Relaxed surfaces of Ba4Ir2O9 (P-3m1)

Miller indices refer to the conventional cell with roughly a = 5.9 Å, c = 8.2 Å. A slab's termination, or an adsorbate's site, needn't be the most stable one. Unless it was free, the lattice is the bulk crystal's, which may come from another functional.

A (01-12) slab (12 Ba, 6 Ir and 27 O atoms, net moment 12.8 μB), relaxed in RPBE with the first 29 atoms held:
45
Lattice="5.9628 0 0 0 13.2131 0 0 0 25.4627" pbc="T T F"
O 2.618 11.345 7.055
O 4.862 13.023 7.111
O 2.992 6.751 7.634
Ba 0.01 6.856 7.766
Ir 3.165 12.899 7.841
Ba 0.203 10.805 8.191
O 0.015 4.207 8.291
O 3.352 1.485 8.55
Ba 3.011 4.176 8.465
Ba 0.033 1.62 8.753
O 1.563 8.736 9.078
O 4.417 8.74 9.077
O 1.686 12.782 9.067
Ir 2.995 7.492 9.425
O 1.491 6.054 9.871
O 4.472 6.054 9.871
Ir 0 4.619 10.29
O 1.381 3.324 10.634
O 4.582 3.324 10.634
O 0 10.951 10.837
Ba 2.981 10.767 10.864
Ba 2.981 1.466 11.481
Ba 0 8.073 11.481
O 2.981 8.073 11.481
O 0 5.194 12.126
Ba 2.981 5.378 12.098
O 1.381 12.821 12.329
O 4.582 12.821 12.329
Ir 0 11.526 12.673
O 1.502 10.081 13.06
O 4.476 10.093 13.08
Ir 2.999 8.654 13.532
O 1.687 3.36 13.894
O 1.568 7.408 13.883
O 4.422 7.408 13.887
Ba 0.034 1.311 14.211
O 3.353 1.446 14.416
Ba 3.01 11.968 14.493
O 0.023 11.932 14.671
Ba 0.206 5.34 14.771
Ir 3.169 3.247 15.118
Ba 0.018 9.287 15.19
O 2.99 9.399 15.322
O 4.866 3.124 15.849
O 2.625 4.805 15.898

A (01-12) slab with H added as an adsorbate (12 Ba, 1 H, 6 Ir and 27 O atoms, net moment 11.4 μB), relaxed in RPBE with the first 29 atoms held:
46
Lattice="5.9628 0 0 0 13.2131 0 0 0 25.4627" pbc="T T F"
O 2.618 11.345 7.055
O 4.862 13.023 7.111
O 2.992 6.751 7.634
Ba 0.01 6.856 7.766
Ir 3.165 12.899 7.841
Ba 0.203 10.805 8.191
O 0.015 4.207 8.291
O 3.352 1.485 8.55
Ba 3.011 4.176 8.465
Ba 0.033 1.62 8.753
O 1.563 8.736 9.078
O 4.417 8.74 9.077
O 1.686 12.782 9.067
Ir 2.995 7.492 9.425
O 1.491 6.054 9.871
O 4.472 6.054 9.871
Ir 0 4.619 10.29
O 1.381 3.324 10.634
O 4.582 3.324 10.634
O 0 10.951 10.837
Ba 2.981 10.767 10.864
Ba 2.981 1.466 11.481
Ba 0 8.073 11.481
O 2.981 8.073 11.481
O 0 5.194 12.126
Ba 2.981 5.378 12.098
O 1.381 12.821 12.329
O 4.582 12.821 12.329
Ir 0 11.526 12.673
O 1.489 10.049 13.062
O 4.468 10.089 13.074
Ir 3.006 8.627 13.522
O 1.758 3.188 13.779
O 1.592 7.359 13.896
O 4.465 7.417 13.85
Ba 0.072 1.24 14.322
Ba 3.01 11.86 14.529
Ba 0.151 5.285 14.66
O 0.032 11.896 14.682
Ir 3.247 3.091 14.969
O 3.279 1.241 15.103
Ba 0.024 9.243 15.174
O 3.438 4.86 15.273
O 2.999 9.35 15.333
O 5.101 2.981 16.136
H 4.835 2.961 17.067

A (01-12) slab with H added as an adsorbate (12 Ba, 1 H, 6 Ir and 27 O atoms, net moment 12.7 μB), relaxed in RPBE with the first 29 atoms held:
46
Lattice="5.9628 0 0 0 13.2131 0 0 0 25.4627" pbc="T T F"
O 2.618 11.345 7.055
O 4.862 13.023 7.111
O 2.992 6.751 7.634
Ba 0.01 6.856 7.766
Ir 3.165 12.899 7.841
Ba 0.203 10.805 8.191
O 0.015 4.207 8.291
O 3.352 1.485 8.55
Ba 3.011 4.176 8.465
Ba 0.033 1.62 8.753
O 1.563 8.736 9.078
O 4.417 8.74 9.077
O 1.686 12.782 9.067
Ir 2.995 7.492 9.425
O 1.491 6.054 9.871
O 4.472 6.054 9.871
Ir 0 4.619 10.29
O 1.381 3.324 10.634
O 4.582 3.324 10.634
O 0 10.951 10.837
Ba 2.981 10.767 10.864
Ba 2.981 1.466 11.481
Ba 0 8.073 11.481
O 2.981 8.073 11.481
O 0 5.194 12.126
Ba 2.981 5.378 12.098
O 1.381 12.821 12.329
O 4.582 12.821 12.329
Ir 0 11.526 12.673
O 1.509 10.118 13.008
O 4.532 10.026 13.101
Ir 2.902 8.717 13.522
O 1.804 3.203 13.797
O 1.427 7.482 13.858
O 4.285 7.315 14.076
Ba 0.137 1.252 14.378
Ba 3.052 11.932 14.518
H 3.767 6.657 14.618
Ba 0.382 5.214 14.737
O 0.02 11.887 14.688
O 3.323 1.277 14.83
Ir 3.357 3.183 14.957
O 3.209 5.066 15.075
Ba 0.039 9.3 15.232
O 2.894 9.412 15.338
O 5.015 3.162 15.848

A (01-12) slab (12 Ba, 6 Ir and 27 O atoms, net moment 13.2 μB), relaxed in RPBE with the first 29 atoms held:
45
Lattice="5.9628 0 0 0 13.2131 0 0 0 25.4627" pbc="T T F"
O 2.618 11.345 7.055
O 4.862 13.023 7.111
O 2.992 6.751 7.634
Ba 0.01 6.856 7.766
Ir 3.165 12.899 7.841
Ba 0.203 10.805 8.191
O 0.015 4.207 8.291
O 3.352 1.485 8.55
Ba 3.011 4.176 8.465
Ba 0.033 1.62 8.753
O 1.563 8.736 9.078
O 4.417 8.74 9.077
O 1.686 12.782 9.067
Ir 2.995 7.492 9.425
O 1.491 6.054 9.871
O 4.472 6.054 9.871
Ir 0 4.619 10.29
O 1.381 3.324 10.634
O 4.582 3.324 10.634
O 0 10.951 10.837
Ba 2.981 10.767 10.864
Ba 2.981 1.466 11.481
Ba 0 8.073 11.481
O 2.981 8.073 11.481
O 0 5.194 12.126
Ba 2.981 5.378 12.098
O 1.381 12.821 12.329
O 4.582 12.821 12.329
Ir 0 11.526 12.673
O 1.491 10.056 13.053
O 4.467 10.086 13.051
Ir 3.006 8.632 13.519
O 1.754 3.141 13.827
O 4.482 7.467 13.839
O 1.577 7.397 13.881
Ba 0.211 1.198 14.497
Ba 3.043 11.868 14.535
Ba 0.132 5.234 14.666
O 0.009 11.841 14.677
O 3.44 4.891 14.785
Ir 3.293 3.047 14.984
O 2.968 1.18 15.169
Ba 0.035 9.233 15.189
O 2.999 9.339 15.328
O 4.923 2.99 15.904

A (01-12) slab with OH added as an adsorbate (12 Ba, 1 H, 6 Ir and 28 O atoms, net moment 11.2 μB), relaxed in RPBE with the first 29 atoms held:
47
Lattice="5.9628 0 0 0 13.2131 0 0 0 25.4627" pbc="T T F"
O 2.618 11.345 7.055
O 4.862 13.023 7.111
O 2.992 6.751 7.634
Ba 0.01 6.856 7.766
Ir 3.165 12.899 7.841
Ba 0.203 10.805 8.191
O 0.015 4.207 8.291
O 3.352 1.485 8.55
Ba 3.011 4.176 8.465
Ba 0.033 1.62 8.753
O 1.563 8.736 9.078
O 4.417 8.74 9.077
O 1.686 12.782 9.067
Ir 2.995 7.492 9.425
O 1.491 6.054 9.871
O 4.472 6.054 9.871
Ir 0 4.619 10.29
O 1.381 3.324 10.634
O 4.582 3.324 10.634
O 0 10.951 10.837
Ba 2.981 10.767 10.864
Ba 2.981 1.466 11.481
Ba 0 8.073 11.481
O 2.981 8.073 11.481
O 0 5.194 12.126
Ba 2.981 5.378 12.098
O 1.381 12.821 12.329
O 4.582 12.821 12.329
Ir 0 11.526 12.673
O 1.511 10.092 13.036
O 4.465 10.098 13.049
Ir 2.996 8.654 13.519
O 1.942 3.453 13.826
O 1.599 7.392 13.829
O 4.394 7.389 13.835
Ba 0.076 1.343 14.132
O 3.308 1.411 14.486
Ba 3.023 11.961 14.512
O 0.015 11.966 14.631
Ba 0.142 5.472 15.051
Ir 3.047 3.147 15.33
O 2.995 9.398 15.273
Ba 0.013 9.196 15.384
O 4.898 3.134 15.604
O 2.209 3.772 16.715
O 0.055 7.196 16.92
H 0.116 6.979 17.861

A (01-12) slab with OH added as an adsorbate (12 Ba, 1 H, 6 Ir and 28 O atoms, net moment 11.4 μB), relaxed in RPBE with the first 29 atoms held:
47
Lattice="5.9628 0 0 0 13.2131 0 0 0 25.4627" pbc="T T F"
O 2.618 11.345 7.055
O 4.862 13.023 7.111
O 2.992 6.751 7.634
Ba 0.01 6.856 7.766
Ir 3.165 12.899 7.841
Ba 0.203 10.805 8.191
O 0.015 4.207 8.291
O 3.352 1.485 8.55
Ba 3.011 4.176 8.465
Ba 0.033 1.62 8.753
O 1.563 8.736 9.078
O 4.417 8.74 9.077
O 1.686 12.782 9.067
Ir 2.995 7.492 9.425
O 1.491 6.054 9.871
O 4.472 6.054 9.871
Ir 0 4.619 10.29
O 1.381 3.324 10.634
O 4.582 3.324 10.634
O 0 10.951 10.837
Ba 2.981 10.767 10.864
Ba 2.981 1.466 11.481
Ba 0 8.073 11.481
O 2.981 8.073 11.481
O 0 5.194 12.126
Ba 2.981 5.378 12.098
O 1.381 12.821 12.329
O 4.582 12.821 12.329
Ir 0 11.526 12.673
O 1.494 10.055 13.057
O 4.473 10.056 13.067
Ir 2.986 8.609 13.523
O 4.236 3.342 13.784
O 1.61 3.194 13.88
O 1.564 7.349 13.889
O 4.402 7.353 13.891
Ba 0.042 1.26 14.399
Ba 2.982 11.855 14.54
Ba 0.132 5.177 14.709
O 5.958 11.855 14.668
Ir 3.07 3.021 15.194
Ba 0.001 9.2 15.173
O 2.977 9.349 15.325
O 2.725 1.217 15.441
O 2.497 4.395 16.196
O 4.878 2.907 16.329
H 4.661 2.837 17.272

A (01-12) slab (12 Ba, 6 Ir and 27 O atoms, net moment 10.4 μB), relaxed in RPBE with the first 29 atoms held:
45
Lattice="5.9628 0 0 0 13.2131 0 0 0 25.4627" pbc="T T F"
O 2.618 11.345 7.055
O 4.862 13.023 7.111
O 2.992 6.751 7.634
Ba 0.01 6.856 7.766
Ir 3.165 12.899 7.841
Ba 0.203 10.805 8.191
O 0.015 4.207 8.291
O 3.352 1.485 8.55
Ba 3.011 4.176 8.465
Ba 0.033 1.62 8.753
O 1.563 8.736 9.078
O 4.417 8.74 9.077
O 1.686 12.782 9.067
Ir 2.995 7.492 9.425
O 1.491 6.054 9.871
O 4.472 6.054 9.871
Ir 0 4.619 10.29
O 1.381 3.324 10.634
O 4.582 3.324 10.634
O 0 10.951 10.837
Ba 2.981 10.767 10.864
Ba 2.981 1.466 11.481
Ba 0 8.073 11.481
O 2.981 8.073 11.481
O 0 5.194 12.126
Ba 2.981 5.378 12.098
O 1.381 12.821 12.329
O 4.582 12.821 12.329
Ir 0 11.526 12.673
O 1.503 10.072 13.067
O 4.486 10.081 13.074
Ir 3.009 8.653 13.54
O 1.909 3.402 13.754
O 1.6 7.382 13.928
O 4.426 7.38 13.92
Ba 0.078 1.307 14.18
Ba 3.025 11.965 14.513
O 3.267 1.419 14.6
Ba 0.119 5.394 14.668
O 0.015 11.94 14.671
Ba 0.029 9.3 15.192
Ir 3.044 3.233 15.277
O 3.011 9.404 15.331
O 4.906 3.182 15.56
O 2.23 4.031 16.591

A (01-12) slab with N added as an adsorbate (12 Ba, 6 Ir, 1 N and 27 O atoms, net moment 11.2 μB), relaxed in RPBE with the first 29 atoms held:
46
Lattice="5.9628 0 0 0 13.2131 0 0 0 25.4627" pbc="T T F"
O 2.618 11.345 7.055
O 4.862 13.023 7.111
O 2.992 6.751 7.634
Ba 0.01 6.856 7.766
Ir 3.165 12.899 7.841
Ba 0.203 10.805 8.191
O 0.015 4.207 8.291
O 3.352 1.485 8.55
Ba 3.011 4.176 8.465
Ba 0.033 1.62 8.753
O 1.563 8.736 9.078
O 4.417 8.74 9.077
O 1.686 12.782 9.067
Ir 2.995 7.492 9.425
O 1.491 6.054 9.871
O 4.472 6.054 9.871
Ir 0 4.619 10.29
O 1.381 3.324 10.634
O 4.582 3.324 10.634
O 0 10.951 10.837
Ba 2.981 10.767 10.864
Ba 2.981 1.466 11.481
Ba 0 8.073 11.481
O 2.981 8.073 11.481
O 0 5.194 12.126
Ba 2.981 5.378 12.098
O 1.381 12.821 12.329
O 4.582 12.821 12.329
Ir 0 11.526 12.673
O 1.49 10.08 13.049
O 4.455 10.123 13.067
Ir 3 8.665 13.531
O 1.816 3.242 13.744
O 1.568 7.453 13.884
O 4.471 7.508 13.854
Ba 0.122 1.282 14.303
O 3.368 1.33 14.517
Ba 3.035 11.97 14.516
Ba 0.143 5.244 14.735
O 0.027 11.882 14.666
O 3.432 4.932 14.786
Ir 3.08 3.123 15.239
Ba 0.029 9.28 15.207
O 2.988 9.398 15.32
O 4.949 3.076 15.672
N 2.168 3.042 16.65

A (01-12) slab with N added as an adsorbate (12 Ba, 6 Ir, 1 N and 27 O atoms, net moment 11.4 μB), relaxed in RPBE with the first 29 atoms held:
46
Lattice="5.9628 0 0 0 13.2131 0 0 0 25.4627" pbc="T T F"
O 2.618 11.345 7.055
O 4.862 13.023 7.111
O 2.992 6.751 7.634
Ba 0.01 6.856 7.766
Ir 3.165 12.899 7.841
Ba 0.203 10.805 8.191
O 0.015 4.207 8.291
O 3.352 1.485 8.55
Ba 3.011 4.176 8.465
Ba 0.033 1.62 8.753
O 1.563 8.736 9.078
O 4.417 8.74 9.077
O 1.686 12.782 9.067
Ir 2.995 7.492 9.425
O 1.491 6.054 9.871
O 4.472 6.054 9.871
Ir 0 4.619 10.29
O 1.381 3.324 10.634
O 4.582 3.324 10.634
O 0 10.951 10.837
Ba 2.981 10.767 10.864
Ba 2.981 1.466 11.481
Ba 0 8.073 11.481
O 2.981 8.073 11.481
O 0 5.194 12.126
Ba 2.981 5.378 12.098
O 1.381 12.821 12.329
O 4.582 12.821 12.329
Ir 0 11.526 12.673
O 1.504 10.079 13.066
O 4.48 10.088 13.078
Ir 3 8.656 13.539
O 1.587 7.387 13.92
O 4.415 7.389 13.912
O 1.739 3.485 13.967
Ba 0.109 1.356 14.208
O 3.401 1.55 14.418
Ba 3.042 11.976 14.489
Ba 0.102 5.37 14.692
O 0.02 11.944 14.667
Ir 3.211 3.258 15.234
Ba 0.032 9.298 15.197
O 3.002 9.419 15.325
O 5.028 3.097 15.824
N 2.782 4.595 16.311
O 2.375 5.299 17.195

A (01-12) slab with O added as an adsorbate (12 Ba, 6 Ir and 28 O atoms, net moment 10.4 μB), relaxed in RPBE with the first 29 atoms held:
46
Lattice="5.9628 0 0 0 13.2131 0 0 0 25.4627" pbc="T T F"
O 2.618 11.345 7.055
O 4.862 13.023 7.111
O 2.992 6.751 7.634
Ba 0.01 6.856 7.766
Ir 3.165 12.899 7.841
Ba 0.203 10.805 8.191
O 0.015 4.207 8.291
O 3.352 1.485 8.55
Ba 3.011 4.176 8.465
Ba 0.033 1.62 8.753
O 1.563 8.736 9.078
O 4.417 8.74 9.077
O 1.686 12.782 9.067
Ir 2.995 7.492 9.425
O 1.491 6.054 9.871
O 4.472 6.054 9.871
Ir 0 4.619 10.29
O 1.381 3.324 10.634
O 4.582 3.324 10.634
O 0 10.951 10.837
Ba 2.981 10.767 10.864
Ba 2.981 1.466 11.481
Ba 0 8.073 11.481
O 2.981 8.073 11.481
O 0 5.194 12.126
Ba 2.981 5.378 12.098
O 1.381 12.821 12.329
O 4.582 12.821 12.329
Ir 0 11.526 12.673
O 1.498 10.086 13.064
O 4.466 10.117 13.078
Ir 3.004 8.67 13.532
O 1.855 3.246 13.841
O 1.575 7.44 13.907
O 4.464 7.478 13.88
Ba 0.076 1.243 14.195
Ba 3.023 11.932 14.519
O 3.301 1.355 14.65
Ba 0.114 5.372 14.673
O 0.024 11.923 14.681
O 3.398 4.907 14.85
Ba 0.029 9.304 15.204
Ir 3.045 3.129 15.336
O 2.998 9.413 15.333
O 4.902 3.083 15.644
O 2.14 3.074 16.808

A (01-12) slab with O added as an adsorbate (12 Ba, 6 Ir and 28 O atoms, net moment 12.3 μB), relaxed in RPBE with the first 29 atoms held:
46
Lattice="5.9628 0 0 0 13.2131 0 0 0 25.4627" pbc="T T F"
O 2.618 11.345 7.055
O 4.862 13.023 7.111
O 2.992 6.751 7.634
Ba 0.01 6.856 7.766
Ir 3.165 12.899 7.841
Ba 0.203 10.805 8.191
O 0.015 4.207 8.291
O 3.352 1.485 8.55
Ba 3.011 4.176 8.465
Ba 0.033 1.62 8.753
O 1.563 8.736 9.078
O 4.417 8.74 9.077
O 1.686 12.782 9.067
Ir 2.995 7.492 9.425
O 1.491 6.054 9.871
O 4.472 6.054 9.871
Ir 0 4.619 10.29
O 1.381 3.324 10.634
O 4.582 3.324 10.634
O 0 10.951 10.837
Ba 2.981 10.767 10.864
Ba 2.981 1.466 11.481
Ba 0 8.073 11.481
O 2.981 8.073 11.481
O 0 5.194 12.126
Ba 2.981 5.378 12.098
O 1.381 12.821 12.329
O 4.582 12.821 12.329
Ir 0 11.526 12.673
O 1.497 10.089 13.067
O 4.481 10.092 13.077
Ir 2.999 8.671 13.541
O 1.838 3.502 13.881
O 1.574 7.423 13.899
O 4.414 7.411 13.907
Ba 5.942 1.324 14.182
O 3.397 1.426 14.226
Ba 2.97 12.037 14.535
O 0.005 11.945 14.661
Ba 0.186 5.459 14.836
Ba 0 9.338 15.209
O 2.997 9.418 15.321
Ir 2.832 2.983 15.374
O 4.613 3.384 15.525
O 2.278 4.579 16.216
O 1.957 1.825 16.418

A (01-12) slab with CO added as an adsorbate (12 Ba, 1 C, 6 Ir and 28 O atoms, net moment 10.4 μB), relaxed in RPBE with the first 29 atoms held:
47
Lattice="5.9628 0 0 0 13.2131 0 0 0 25.4627" pbc="T T F"
O 2.618 11.345 7.055
O 4.862 13.023 7.111
O 2.992 6.751 7.634
Ba 0.01 6.856 7.766
Ir 3.165 12.899 7.841
Ba 0.203 10.805 8.191
O 0.015 4.207 8.291
O 3.352 1.485 8.55
Ba 3.011 4.176 8.465
Ba 0.033 1.62 8.753
O 1.563 8.736 9.078
O 4.417 8.74 9.077
O 1.686 12.782 9.067
Ir 2.995 7.492 9.425
O 1.491 6.054 9.871
O 4.472 6.054 9.871
Ir 0 4.619 10.29
O 1.381 3.324 10.634
O 4.582 3.324 10.634
O 0 10.951 10.837
Ba 2.981 10.767 10.864
Ba 2.981 1.466 11.481
Ba 0 8.073 11.481
O 2.981 8.073 11.481
O 0 5.194 12.126
Ba 2.981 5.378 12.098
O 1.381 12.821 12.329
O 4.582 12.821 12.329
Ir 0 11.526 12.673
O 1.501 10.069 13.075
O 4.495 10.064 13.082
Ir 3.003 8.63 13.517
O 1.576 7.389 13.874
O 4.417 7.361 13.885
O 1.936 3.594 14.016
Ba 0.104 1.311 14.298
O 3.41 1.235 14.518
Ba 2.972 11.798 14.584
Ba 0.102 5.489 14.743
O 0.007 11.929 14.661
Ba 0.006 9.281 15.204
O 3.013 9.319 15.339
C 2.863 1.688 15.609
Ir 3.05 3.662 15.556
O 4.905 3.34 15.682
O 2.222 1.004 16.431
O 2.325 4.784 16.709

A (01-12) slab with CO added as an adsorbate (12 Ba, 1 C, 6 Ir and 28 O atoms, net moment 11.2 μB), relaxed in RPBE with the first 29 atoms held:
47
Lattice="5.9628 0 0 0 13.2131 0 0 0 25.4627" pbc="T T F"
O 2.618 11.345 7.055
O 4.862 13.023 7.111
O 2.992 6.751 7.634
Ba 0.01 6.856 7.766
Ir 3.165 12.899 7.841
Ba 0.203 10.805 8.191
O 0.015 4.207 8.291
O 3.352 1.485 8.55
Ba 3.011 4.176 8.465
Ba 0.033 1.62 8.753
O 1.563 8.736 9.078
O 4.417 8.74 9.077
O 1.686 12.782 9.067
Ir 2.995 7.492 9.425
O 1.491 6.054 9.871
O 4.472 6.054 9.871
Ir 0 4.619 10.29
O 1.381 3.324 10.634
O 4.582 3.324 10.634
O 0 10.951 10.837
Ba 2.981 10.767 10.864
Ba 2.981 1.466 11.481
Ba 0 8.073 11.481
O 2.981 8.073 11.481
O 0 5.194 12.126
Ba 2.981 5.378 12.098
O 1.381 12.821 12.329
O 4.582 12.821 12.329
Ir 0 11.526 12.673
O 1.565 10.164 12.964
O 4.532 9.993 13.144
Ir 2.824 8.726 13.515
O 1.305 7.526 13.828
O 1.973 3.282 13.864
O 4.17 7.23 14.132
Ba 0.138 1.229 14.305
Ba 3.046 11.892 14.539
O 0.026 11.925 14.677
Ba 0.521 5.232 14.792
O 3.372 1.179 14.921
Ir 3.432 3.048 15.044
O 3.174 5.47 15.134
C 3.936 6.515 15.27
Ba 5.937 9.264 15.327
O 2.787 9.409 15.337
O 4.995 3.304 15.954
O 4.599 6.804 16.302

A (01-12) slab with Cl added as an adsorbate (12 Ba, 1 Cl, 6 Ir and 27 O atoms, net moment 13.7 μB), relaxed in RPBE with the first 29 atoms held:
46
Lattice="5.9628 0 0 0 13.2131 0 0 0 25.4627" pbc="T T F"
O 2.618 11.345 7.055
O 4.862 13.023 7.111
O 2.992 6.751 7.634
Ba 0.01 6.856 7.766
Ir 3.165 12.899 7.841
Ba 0.203 10.805 8.191
O 0.015 4.207 8.291
O 3.352 1.485 8.55
Ba 3.011 4.176 8.465
Ba 0.033 1.62 8.753
O 1.563 8.736 9.078
O 4.417 8.74 9.077
O 1.686 12.782 9.067
Ir 2.995 7.492 9.425
O 1.491 6.054 9.871
O 4.472 6.054 9.871
Ir 0 4.619 10.29
O 1.381 3.324 10.634
O 4.582 3.324 10.634
O 0 10.951 10.837
Ba 2.981 10.767 10.864
Ba 2.981 1.466 11.481
Ba 0 8.073 11.481
O 2.981 8.073 11.481
O 0 5.194 12.126
Ba 2.981 5.378 12.098
O 1.381 12.821 12.329
O 4.582 12.821 12.329
Ir 0 11.526 12.673
O 4.477 10.054 13.027
O 1.487 10.058 13.083
Ir 3.025 8.598 13.536
O 4.454 7.393 13.836
O 1.615 7.369 13.881
O 3.33 4.405 14.523
O 1.495 2.497 14.619
Ba 3.006 11.923 14.568
O 5.9 11.903 14.601
Ba 0.04 4.907 14.674
Ir 3.213 2.717 15.346
O 3.057 9.321 15.283
Ba 0.093 9.317 15.364
O 3.187 0.958 16.031
O 4.873 3.046 16.17
Ba 0.198 0.793 16.261
Cl 1.032 11.329 17.618

A (01-12) slab with Cl added as an adsorbate (12 Ba, 1 Cl, 6 Ir and 27 O atoms, net moment 11.2 μB), relaxed in RPBE with the first 29 atoms held:
46
Lattice="5.9628 0 0 0 13.2131 0 0 0 25.4627" pbc="T T F"
O 2.618 11.345 7.055
O 4.862 13.023 7.111
O 2.992 6.751 7.634
Ba 0.01 6.856 7.766
Ir 3.165 12.899 7.841
Ba 0.203 10.805 8.191
O 0.015 4.207 8.291
O 3.352 1.485 8.55
Ba 3.011 4.176 8.465
Ba 0.033 1.62 8.753
O 1.563 8.736 9.078
O 4.417 8.74 9.077
O 1.686 12.782 9.067
Ir 2.995 7.492 9.425
O 1.491 6.054 9.871
O 4.472 6.054 9.871
Ir 0 4.619 10.29
O 1.381 3.324 10.634
O 4.582 3.324 10.634
O 0 10.951 10.837
Ba 2.981 10.767 10.864
Ba 2.981 1.466 11.481
Ba 0 8.073 11.481
O 2.981 8.073 11.481
O 0 5.194 12.126
Ba 2.981 5.378 12.098
O 1.381 12.821 12.329
O 4.582 12.821 12.329
Ir 0 11.526 12.673
O 1.507 10.09 13.04
O 4.466 10.1 13.053
Ir 2.998 8.656 13.525
O 1.903 3.482 13.836
O 4.401 7.398 13.85
O 1.6 7.395 13.853
Ba 0.076 1.349 14.123
O 3.312 1.438 14.421
Ba 3.022 11.977 14.519
O 0.015 11.966 14.633
Ba 0.155 5.466 15.049
Ir 3.042 3.153 15.311
O 2.995 9.413 15.268
Ba 0.014 9.264 15.367
O 4.898 3.164 15.543
O 2.216 3.723 16.717
Cl 0.016 7.183 17.494

A (01-12) slab with Cl added as an adsorbate (12 Ba, 1 Cl, 6 Ir and 27 O atoms, net moment 11.4 μB), relaxed in RPBE with the first 29 atoms held:
46
Lattice="5.9628 0 0 0 13.2131 0 0 0 25.4627" pbc="T T F"
O 2.618 11.345 7.055
O 4.862 13.023 7.111
O 2.992 6.751 7.634
Ba 0.01 6.856 7.766
Ir 3.165 12.899 7.841
Ba 0.203 10.805 8.191
O 0.015 4.207 8.291
O 3.352 1.485 8.55
Ba 3.011 4.176 8.465
Ba 0.033 1.62 8.753
O 1.563 8.736 9.078
O 4.417 8.74 9.077
O 1.686 12.782 9.067
Ir 2.995 7.492 9.425
O 1.491 6.054 9.871
O 4.472 6.054 9.871
Ir 0 4.619 10.29
O 1.381 3.324 10.634
O 4.582 3.324 10.634
O 0 10.951 10.837
Ba 2.981 10.767 10.864
Ba 2.981 1.466 11.481
Ba 0 8.073 11.481
O 2.981 8.073 11.481
O 0 5.194 12.126
Ba 2.981 5.378 12.098
O 1.381 12.821 12.329
O 4.582 12.821 12.329
Ir 0 11.526 12.673
O 1.491 10.061 13.057
O 4.468 10.06 13.07
Ir 2.97 8.618 13.522
O 4.302 3.227 13.822
O 1.698 3.382 13.909
O 1.548 7.365 13.887
O 4.387 7.358 13.891
Ba 5.914 1.271 14.32
Ba 2.978 11.865 14.566
Ba 5.821 5.226 14.714
O 5.96 11.865 14.658
Ir 2.948 3.022 15.24
Ba 5.958 9.216 15.191
O 2.971 9.354 15.321
O 3.309 1.211 15.38
O 3.592 4.388 16.2
Cl 1.063 2.803 16.879
